Relaxed point defects in Hf3ZrO8 (P-1)

Each is one defect in a periodic cell, named by the atoms that it adds and removes. Nearby atoms may have rearranged, and its site needn't be the most stable one. Unless it was free, the lattice is the bulk crystal's, which may come from another functional.

Cr in place of one Zr atom (CrHf48O128Zr15, charge +1, atomic moments summing to 0.9 μB), relaxed in r2SCAN:
192
Lattice="-8.469 10.4936 0.0014 -10.2303 0.0445 10.3886 10.2664 -0.026 10.3815" pbc="T T T"
O -3.999 5.129 1.328
O -8.238 10.369 1.325
O -1.622 3.388 1.704
O -5.849 8.644 1.696
Hf -0.863 1.545 2.363
Hf -5.122 6.768 2.374
Zr -3.337 3.718 2.822
Zr -7.568 8.975 2.809
O -2.566 1.828 3.505
O -6.828 7.067 3.485
O 0.346 2.841 3.84
O -0.235 0.18 3.872
O -4.926 2.742 3.935
O -4.476 5.374 3.869
O -9.155 8.013 3.94
O -4.052 7.979 3.941
O -7.275 4.467 4.327
O -2.14 4.458 4.315
O -11.501 9.708 4.318
O -6.365 9.742 4.283
Hf -3.783 1.104 4.969
Hf 1.32 1.117 4.97
Hf -2.904 6.333 4.989
Hf -8.018 6.361 4.977
Hf -5.561 4.167 5.412
Hf -0.403 4.193 5.367
Hf -9.795 9.418 5.416
Hf -4.679 9.399 5.402
O 3.059 0.823 6.009
O -2.079 0.801 6.071
O -1.23 6.031 6.126
O -6.314 6.061 6.074
O -4.412 2.525 6.44
O 0.695 2.526 6.403
O -3.993 5.13 6.533
O 1.164 5.125 6.536
O -8.646 7.781 6.454
O -3.534 7.766 6.452
O -13.339 10.377 6.521
O -8.198 10.393 6.508
O -3.104 10.368 6.514
O -9.108 5.152 6.552
O 3.461 3.404 6.808
O -1.613 3.446 6.89
O -6.746 3.457 6.906
O -10.976 8.696 6.908
O -5.869 8.701 6.897
O -0.738 8.685 6.91
Zr -5.997 1.544 7.562
Zr -0.879 1.545 7.555
Zr 4.245 1.516 7.556
Zr -10.224 6.794 7.593
Zr -5.115 6.787 7.57
Zr -0.012 6.764 7.586
Hf -8.448 3.739 8.021
Hf -3.308 3.727 7.993
Hf 1.793 3.719 8.003
Hf -12.688 8.979 8.008
Hf -7.573 8.986 8.014
Hf -2.445 8.965 8.014
O -2.591 1.845 8.672
O 2.526 1.829 8.653
O -7.709 1.862 8.683
O -11.94 7.105 8.697
O -6.827 7.103 8.707
O -1.712 7.094 8.702
O -5.329 0.129 9.055
O -0.214 0.125 9.052
O 4.91 0.108 9.052
O 5.352 2.74 9.115
O -10.006 2.783 9.15
O -4.882 2.768 9.122
O 0.238 2.76 9.118
O -9.542 5.383 9.13
O -4.457 5.366 9.076
O 0.675 5.351 9.066
O -14.254 8.014 9.121
O -9.123 8.019 9.144
O -4.011 8.002 9.136
O 1.125 7.985 9.129
O 3.009 4.439 9.464
O -12.341 4.476 9.536
O -7.236 4.471 9.497
O -2.133 4.462 9.493
O -16.601 9.722 9.486
O -11.49 9.716 9.494
O -6.365 9.711 9.489
O -1.243 9.691 9.498
Hf -8.887 1.119 10.17
Hf -3.765 1.102 10.15
Hf 1.347 1.094 10.16
Hf 6.478 1.074 10.173
Hf -13.092 6.35 10.19
Hf -2.883 6.344 10.183
Hf 2.24 6.32 10.169
Hf -7.981 6.354 10.19
Hf 4.703 4.136 10.595
Hf -5.533 4.182 10.558
Hf -0.429 4.154 10.594
Hf -14.9 9.407 10.585
Hf -9.798 9.398 10.608
Hf -4.666 9.399 10.598
Hf 0.463 9.383 10.599
Hf -10.605 4.158 10.681
O -7.177 0.8 11.268
O -2.08 0.804 11.276
O 3.045 0.787 11.272
O 8.186 0.772 11.278
O -11.357 6.045 11.303
O -6.298 6.017 11.297
O -1.181 6.033 11.281
O 3.947 6.015 11.265
O -9.507 2.492 11.643
O -4.486 2.522 11.628
O 0.679 2.487 11.63
O 5.816 2.472 11.63
O -3.547 7.735 11.643
O 1.584 7.718 11.632
O -13.774 7.761 11.637
O -3.991 5.135 11.717
O 1.135 5.121 11.706
O -8.674 7.698 11.657
O -13.33 10.394 11.698
O -8.236 10.376 11.702
O -3.105 10.37 11.704
O -9.055 4.991 11.952
O -6.847 3.379 12.058
O -1.617 3.418 12.087
O 3.517 3.4 12.08
O -5.849 8.646 12.08
O -0.715 8.643 12.088
O -10.95 8.67 12.112
Hf -5.947 1.495 12.721
Hf -0.88 1.539 12.755
Hf 4.247 1.52 12.753
Hf -10.223 6.766 12.829
Hf -5.118 6.783 12.772
Hf 0.022 6.768 12.756
Cr -8.234 3.564 13.179
Zr -3.322 3.74 13.2
Zr 1.801 3.72 13.201
Zr -12.673 8.981 13.203
Zr -7.555 8.993 13.197
Zr -2.435 8.961 13.196
O -7.734 1.878 13.754
O -2.614 1.827 13.851
O 2.543 1.811 13.862
O -1.689 7.048 13.865
O -11.961 7.098 13.882
O -6.83 7.054 13.883
O 4.903 0.118 14.24
O -5.35 0.157 14.232
O -0.222 0.169 14.246
O -4.97 2.765 14.304
O 0.206 2.753 14.322
O -4.478 5.374 14.259
O 0.668 5.38 14.254
O -4.023 7.979 14.324
O -9.126 8.08 14.33
O -7.443 4.385 14.407
O -9.702 5.608 14.448
O -2.141 4.451 14.716
O -11.498 9.733 14.715
O -6.362 9.71 14.694
Hf -3.771 1.115 15.36
Hf 1.357 1.109 15.355
Hf -8.082 6.45 15.377
Hf -2.865 6.351 15.356
Hf -5.473 4.159 15.821
Hf -0.409 4.168 15.802
Hf -4.651 9.404 15.79
Hf -9.787 9.459 15.806
O -6.333 5.976 16.393
O -2.061 0.846 16.451
O 3.065 0.792 16.451
O -1.166 6.054 16.457
O 0.733 2.527 16.832
O -4.391 2.555 16.821
O -3.517 7.747 16.83
O -8.653 7.807 16.831
O -3.974 5.118 16.908
O -8.199 10.395 16.912
O -1.591 3.464 17.302
O -5.859 8.661 17.257
Zr -5.117 6.77 17.937
Zr -0.848 1.552 17.967
Hf -3.272 3.742 18.437
Hf -7.544 8.987 18.399
O -6.824 7.088 19.042
O -2.576 1.857 19.068
O -0.187 0.128 19.446
O -4.398 5.377 19.443

Cr in place of one Zr atom (CrHf24O64Zr7, charge +2), loosely relaxed in HSE06:
96
Lattice="1.7794 10.4583 -0.0022 -9.3587 5.2644 0.0025 -0.8717 -5.2199 10.3862" pbc="T T T"
Hf -4.628 9.411 0.137
Hf -5.554 4.149 0.199
Hf -0.434 4.072 0.245
Hf 0.421 9.332 0.211
O -2.095 0.752 0.907
O -6.308 6.001 0.885
O -5.459 11.201 0.924
O -1.085 5.951 0.955
O -4.457 2.496 1.25
O -8.719 7.636 1.172
O -3.656 7.754 1.244
O -7.856 12.831 1.247
O -9.156 5.063 1.316
O -3.979 5.125 1.328
O -3.134 10.362 1.323
O -1.643 3.35 1.677
O -6.773 3.379 1.651
O -6.05 8.572 1.73
O -0.775 8.631 1.715
O -8.183 9.96 1.828
Hf -0.871 1.513 2.327
Hf -5.083 6.693 2.364
Hf -4.256 12.009 2.371
Hf -0.06 6.813 2.489
Zr -3.319 3.699 2.821
Zr -8.436 3.762 2.811
Cr -7.371 8.821 2.785
Zr -2.481 8.988 2.827
O -6.863 7.08 3.371
O -2.544 1.854 3.521
O -1.793 7.112 3.503
O -5.954 12.304 3.5
O 0.461 2.922 3.777
O -0.206 0.253 3.89
O -4.913 2.746 3.928
O -4.463 5.367 3.861
O -4.129 8.007 3.919
O 1.118 8.11 3.926
O -3.607 10.608 3.868
O -6.626 9.62 3.985
O 0.496 5.674 4.107
O -7.246 4.518 4.273
O -2.117 4.482 4.291
O -1.267 9.719 4.31
Hf -3.772 1.132 4.963
Hf -2.9 6.317 4.998
Hf -8 6.401 4.969
Hf -7.21 11.729 5.002
Hf -1.341 -1.003 5.433
Hf -5.571 4.163 5.407
Hf -0.397 4.233 5.375
Hf -4.59 9.392 5.444
O -6.304 6.052 6.046
O -5.473 11.193 6.008
O -2.098 0.826 6.107
O -1.253 6.011 6.155
O -4.439 2.519 6.444
O -9.566 2.606 6.443
O -8.675 7.814 6.374
O -3.524 7.777 6.437
O -4.896 -0.111 6.528
O -4.005 5.129 6.528
O -8.196 10.422 6.537
O -9.108 5.197 6.568
O -5.901 8.646 6.781
O -2.524 -1.785 6.898
O -6.779 3.424 6.866
O -1.616 3.427 6.885
Zr -6.022 1.544 7.55
Zr -5.094 6.789 7.54
Zr -0.863 1.572 7.576
Zr -0.005 6.778 7.589
Hf -4.189 -1.493 8.04
Hf -3.303 3.713 7.991
Hf -8.453 3.758 8.024
Hf -7.556 9.015 7.979
O -7.711 1.876 8.666
O -2.548 1.859 8.724
O -6.795 7.119 8.654
O -1.688 7.109 8.72
O -0.65 -2.465 9.093
O -5.273 0.15 9.065
O -4.869 2.756 9.107
O 0.278 2.776 9.093
O -4.462 5.358 9.076
O 0.686 5.351 9.058
O -3.999 7.998 9.105
O -0.156 0.132 9.184
O -6.321 9.699 9.431
O -2.978 -0.771 9.526
O -7.233 4.475 9.509
O -2.136 4.467 9.486
Hf -8.884 1.097 10.142
Hf -7.923 6.409 10.106
Hf -3.718 1.091 10.184
Hf -2.87 6.337 10.181

Cr in place of one Zr atom (CrHf24O64Zr7, charge +1, atomic moments summing to 0.9 μB), loosely relaxed in HSE06:
96
Lattice="1.7794 10.4583 -0.0022 -9.3587 5.2644 0.0025 -0.8717 -5.2199 10.3862" pbc="T T T"
Hf -5.564 4.146 0.205
Hf -4.658 9.398 0.165
Hf 0.428 9.352 0.228
Hf -0.373 4.117 0.295
O -2.089 0.769 0.918
O -6.312 6.005 0.89
O -1.144 5.993 0.927
O -5.434 11.223 0.91
O -8.661 7.69 1.239
O -3.621 7.741 1.24
O -4.459 2.492 1.257
O -9.139 5.112 1.326
O -3.992 5.122 1.321
O -3.127 10.35 1.328
O -7.822 12.912 1.261
O -8.207 10.196 1.575
O -6.767 3.387 1.671
O -1.636 3.372 1.687
O -5.995 8.588 1.662
O -0.75 8.614 1.712
Hf -5.073 6.721 2.338
Hf -0.86 1.546 2.357
Hf -0.002 6.731 2.438
Hf -4.252 12.001 2.377
Zr -3.323 3.707 2.818
Zr -8.45 3.759 2.809
Cr -7.355 8.777 2.786
Zr -2.444 8.96 2.817
O -6.859 7.12 3.37
O -2.558 1.85 3.516
O -1.759 7.076 3.49
O -5.953 12.299 3.507
O 0.365 2.87 3.831
O -0.221 0.22 3.886
O -4.917 2.75 3.931
O -4.468 5.379 3.851
O -4.101 8.001 3.921
O 1.12 8.074 3.938
O -3.6 10.601 3.873
O -6.612 9.611 3.963
O 0.517 5.611 4.083
O -7.246 4.537 4.26
O -2.138 4.47 4.307
O -1.264 9.708 4.314
Hf -3.775 1.128 4.964
Hf -2.891 6.322 4.987
Hf -8.033 6.399 4.973
Hf -7.216 11.703 4.999
Hf -1.342 -1.025 5.431
Hf -5.575 4.174 5.4
Hf -0.399 4.204 5.371
Hf -4.585 9.38 5.45
O -6.319 6.062 6.044
O -5.472 11.183 6.006
O -2.095 0.817 6.099
O -1.243 6.02 6.147
O -4.442 2.516 6.442
O -8.672 7.798 6.41
O -3.534 7.769 6.443
O -4.891 -0.116 6.528
O -9.569 2.584 6.453
O -4.019 5.127 6.526
O -9.107 5.183 6.542
O -8.202 10.4 6.542
O -6.788 3.419 6.848
O -5.905 8.648 6.799
O -2.519 -1.79 6.906
O -1.621 3.43 6.888
Zr -6.025 1.543 7.546
Zr -0.87 1.565 7.581
Zr -5.119 6.785 7.559
Zr -0.007 6.766 7.592
Hf -3.311 3.722 7.997
Hf -8.455 3.756 8.025
Hf -7.565 8.992 8.008
Hf -4.181 -1.494 8.058
O -7.709 1.874 8.668
O -2.567 1.865 8.702
O -6.816 7.107 8.69
O -1.69 7.102 8.722
O -0.634 -2.471 9.136
O -5.297 0.144 9.056
O -0.175 0.13 9.126
O -4.883 2.762 9.105
O 0.254 2.765 9.121
O -4.452 5.362 9.072
O 0.688 5.352 9.066
O -3.999 7.997 9.117
O -6.331 9.71 9.449
O -2.976 -0.759 9.517
O -7.225 4.483 9.472
O -2.131 4.467 9.492
Hf -8.888 1.116 10.16
Hf -3.725 1.085 10.166
Hf -2.872 6.331 10.188
Hf -7.976 6.358 10.178

Cr in place of one Zr atom (CrHf24O64Zr7, atomic moments summing to 1.8 μB), loosely relaxed in HSE06:
96
Lattice="1.7794 10.4583 -0.0022 -9.3587 5.2644 0.0025 -0.8717 -5.2199 10.3862" pbc="T T T"
Hf -5.566 4.149 0.205
Hf -4.684 9.388 0.184
Hf 0.441 9.373 0.223
Hf -0.383 4.157 0.274
O -2.079 0.789 0.906
O -6.313 6.018 0.898
O -1.202 6.013 0.911
O -5.436 11.232 0.9
O -3.618 7.735 1.237
O -4.451 2.486 1.253
O -4 5.114 1.319
O -9.125 5.158 1.329
O -8.612 7.755 1.279
O -3.127 10.345 1.317
O -7.798 12.986 1.252
O -8.231 10.372 1.415
O -6.753 3.397 1.678
O -1.619 3.386 1.689
O -5.973 8.605 1.698
O -0.748 8.623 1.692
Hf -0.846 1.558 2.368
Hf -5.085 6.732 2.362
Hf 0.01 6.737 2.394
Hf -4.246 11.992 2.368
Zr -3.321 3.702 2.815
Zr -8.449 3.753 2.809
Cr -7.382 8.753 2.815
Zr -2.443 8.946 2.808
O -2.553 1.834 3.507
O -6.774 7.101 3.492
O -1.736 7.061 3.48
O -5.937 12.303 3.489
O 0.346 2.807 3.848
O -0.212 0.183 3.875
O -4.909 2.735 3.929
O -4.459 5.363 3.857
O -4.057 7.976 3.912
O 1.118 8.024 3.919
O -3.592 10.591 3.854
O 0.527 5.525 3.996
O -6.511 9.621 4.147
O -7.238 4.51 4.273
O -2.136 4.452 4.306
O -1.25 9.689 4.3
Hf -7.186 11.595 4.933
Hf -3.781 1.097 4.962
Hf -2.885 6.321 4.977
Hf -8.008 6.376 4.974
Hf -1.325 -1.065 5.415
Hf -5.563 4.156 5.407
Hf -0.394 4.177 5.364
Hf -4.689 9.361 5.393
O -5.467 11.201 6.025
O -2.092 0.791 6.086
O -6.319 6.026 6.081
O -1.223 6.015 6.118
O -9.564 2.539 6.435
O -4.436 2.5 6.438
O -3.559 7.748 6.429
O -8.668 7.77 6.418
O -4.909 -0.134 6.501
O -9.108 5.147 6.527
O -4.004 5.109 6.524
O -8.217 10.369 6.537
O -5.9 8.643 6.849
O -2.519 -1.805 6.89
O -6.777 3.408 6.858
O -1.622 3.422 6.879
Zr -6.027 1.523 7.532
Zr -0.876 1.544 7.564
Zr -5.127 6.772 7.573
Zr 0.007 6.754 7.571
Hf -4.198 -1.502 8.024
Hf -8.456 3.738 8.012
Hf -3.311 3.714 7.999
Hf -7.566 8.971 8.02
O -7.711 1.861 8.669
O -2.578 1.857 8.686
O -6.827 7.098 8.702
O -1.697 7.091 8.694
O -5.318 0.135 9.045
O -0.193 0.125 9.077
O -4.889 2.762 9.111
O 0.236 2.757 9.127
O -4.449 5.357 9.071
O 0.692 5.355 9.068
O -3.997 7.994 9.122
O -0.637 -2.475 9.151
O -2.991 -0.76 9.491
O -7.246 4.469 9.479
O -2.122 4.467 9.483
O -6.344 9.715 9.469
Hf -8.883 1.132 10.172
Hf -3.752 1.091 10.154
Hf -8.018 6.341 10.208
Hf -2.869 6.33 10.176

Cr in place of one Zr atom (CrHf24O64Zr7, charge -1, atomic moments summing to 2.7 μB), loosely relaxed in HSE06:
96
Lattice="1.7794 10.4583 -0.0022 -9.3587 5.2644 0.0025 -0.8717 -5.2199 10.3862" pbc="T T T"
Hf -5.566 4.155 0.21
Hf -4.691 9.375 0.216
Hf 0.444 9.375 0.228
Hf -0.396 4.155 0.262
O -2.079 0.792 0.903
O -6.311 6.026 0.882
O -1.2 6.013 0.904
O -5.422 11.259 0.879
O -3.557 7.719 1.238
O -4.452 2.488 1.252
O -4.004 5.116 1.318
O -9.125 5.16 1.332
O -8.631 7.752 1.267
O -3.119 10.347 1.318
O -7.791 12.985 1.255
O -8.24 10.379 1.383
O -6.744 3.411 1.691
O -1.623 3.391 1.694
O -5.853 8.629 1.692
O -0.737 8.624 1.699
Hf -0.854 1.56 2.391
Hf 0.014 6.73 2.398
Hf -5.106 6.773 2.357
Hf -4.242 11.992 2.365
Cr -7.46 8.742 2.734
Zr -8.45 3.748 2.816
Zr -3.33 3.711 2.819
Zr -2.442 8.94 2.811
O -2.579 1.824 3.494
O -6.813 7.078 3.461
O -1.724 7.055 3.483
O -5.93 12.31 3.479
O -3.576 10.599 3.849
O -0.221 0.15 3.87
O -4.916 2.741 3.934
O 0.241 2.756 3.907
O -4.467 5.37 3.856
O -4.037 7.972 3.921
O 1.116 8 3.915
O 0.528 5.493 3.979
O -6.451 9.662 4.232
O -2.152 4.448 4.314
O -7.252 4.498 4.293
O -1.244 9.68 4.304
Hf -7.159 11.54 4.915
Hf -3.785 1.089 4.97
Hf -2.893 6.328 4.977
Hf -8.012 6.387 4.954
Hf -1.315 -1.081 5.41
Hf -5.563 4.168 5.403
Hf -0.397 4.162 5.36
Hf -4.751 9.384 5.359
O -7.228 0.785 6.047
O -2.083 0.789 6.08
O -6.311 6.05 6.065
O -1.223 6.021 6.11
O -9.561 2.533 6.436
O -4.428 2.509 6.44
O -3.556 7.742 6.438
O -8.655 7.767 6.441
O -4.899 -0.118 6.504
O -9.107 5.143 6.524
O -4.002 5.109 6.521
O -8.227 10.363 6.545
O -2.518 -1.804 6.89
O -6.759 3.431 6.877
O -1.621 3.422 6.885
O -5.881 8.665 6.892
Zr -6.012 1.53 7.542
Zr -0.875 1.541 7.561
Zr -5.123 6.776 7.57
Zr 0.009 6.752 7.559
Hf -4.212 -1.502 8.005
Hf -8.453 3.735 8.007
Hf -3.314 3.72 8.002
Hf -7.568 8.967 8.021
O -7.713 1.858 8.667
O -2.58 1.855 8.683
O -6.833 7.091 8.693
O -1.699 7.088 8.686
O -5.322 0.135 9.046
O -0.64 -2.477 9.147
O -0.2 0.122 9.065
O -4.886 2.763 9.117
O 0.231 2.752 9.137
O -4.429 5.368 9.055
O 0.688 5.354 9.068
O -3.996 7.999 9.128
O -2.998 -0.767 9.485
O -7.251 4.468 9.482
O -2.118 4.463 9.487
O -6.356 9.707 9.486
Hf -8.885 1.131 10.171
Hf -3.754 1.091 10.158
Hf -8.018 6.336 10.204
Hf -2.868 6.332 10.171

Cr in place of one Zr atom (CrHf24O64Zr7, charge -2, atomic moments summing to 3.5 μB), loosely relaxed in HSE06:
96
Lattice="1.7794 10.4583 -0.0022 -9.3587 5.2644 0.0025 -0.8717 -5.2199 10.3862" pbc="T T T"
Hf -0.425 4.136 0.238
Hf -5.575 4.169 0.218
Hf -4.68 9.383 0.222
Hf 0.44 9.369 0.234
O -2.104 0.777 0.909
O -6.334 6.041 0.879
O -1.216 6.01 0.909
O -5.419 11.279 0.872
O -8.804 7.687 1.135
O -3.521 7.722 1.245
O -4.458 2.498 1.255
O -9.138 5.132 1.333
O -4.022 5.131 1.324
O -8.274 10.394 1.322
O -3.116 10.359 1.326
O -7.79 12.977 1.258
O -6.741 3.424 1.709
O -1.661 3.41 1.698
O -5.796 8.645 1.679
O -0.735 8.617 1.703
Hf -0.876 1.558 2.38
Hf 0.017 6.723 2.397
Hf -5.142 6.806 2.365
Hf -4.241 11.999 2.368
Cr -7.495 8.805 2.701
Zr -8.461 3.748 2.821
Zr -3.345 3.727 2.824
Zr -2.444 8.938 2.816
O -2.612 1.828 3.484
O -6.802 7.041 3.485
O -1.717 7.052 3.487
O -5.931 12.307 3.473
O -0.225 0.139 3.86
O 0.164 2.717 3.927
O -4.931 2.753 3.943
O -4.464 5.379 3.867
O -4.021 7.985 3.944
O 1.108 8.001 3.911
O -3.568 10.612 3.859
O 0.549 5.49 3.977
O -7.27 4.478 4.321
O -2.154 4.451 4.32
O -1.245 9.685 4.308
O -6.378 9.725 4.415
Hf -8.01 6.402 4.932
Hf -7.12 11.536 4.943
Hf -3.784 1.101 4.974
Hf -2.893 6.337 4.981
Hf -0.385 4.163 5.345
Hf -1.31 -1.077 5.403
Hf -5.565 4.185 5.41
Hf -4.716 9.421 5.4
O -2.073 0.803 6.069
O -7.174 0.859 6.09
O -1.217 6.029 6.102
O -6.305 6.069 6.068
O -9.554 2.55 6.43
O -4.413 2.531 6.443
O -8.639 7.781 6.445
O -4.859 -0.09 6.535
O -3.994 5.121 6.524
O -9.112 5.151 6.52
O -3.537 7.742 6.462
O -8.221 10.376 6.557
O -2.522 -1.796 6.883
O -1.61 3.432 6.887
O -6.735 3.467 6.908
O -5.845 8.693 6.949
Zr 0.012 6.764 7.549
Zr -0.87 1.546 7.553
Zr -5.99 1.561 7.574
Zr -5.124 6.785 7.577
Hf -4.215 -1.5 8.008
Hf -3.305 3.73 7.999
Hf -8.453 3.752 8.001
Hf -7.569 8.967 8.021
O -7.714 1.871 8.674
O -2.582 1.854 8.676
O -6.843 7.085 8.684
O -1.695 7.09 8.691
O -0.209 0.125 9.048
O -4.42 5.382 9.049
O -0.653 -2.46 9.078
O -5.331 0.144 9.063
O -4.872 2.777 9.127
O 0.226 2.751 9.141
O 0.673 5.354 9.065
O -3.993 8.008 9.141
O -3.013 -0.763 9.484
O -7.256 4.473 9.492
O -2.122 4.463 9.491
O -6.372 9.694 9.502
Hf -8.91 1.13 10.153
Hf -3.755 1.103 10.172
Hf -8.028 6.332 10.202
Hf -2.874 6.339 10.172
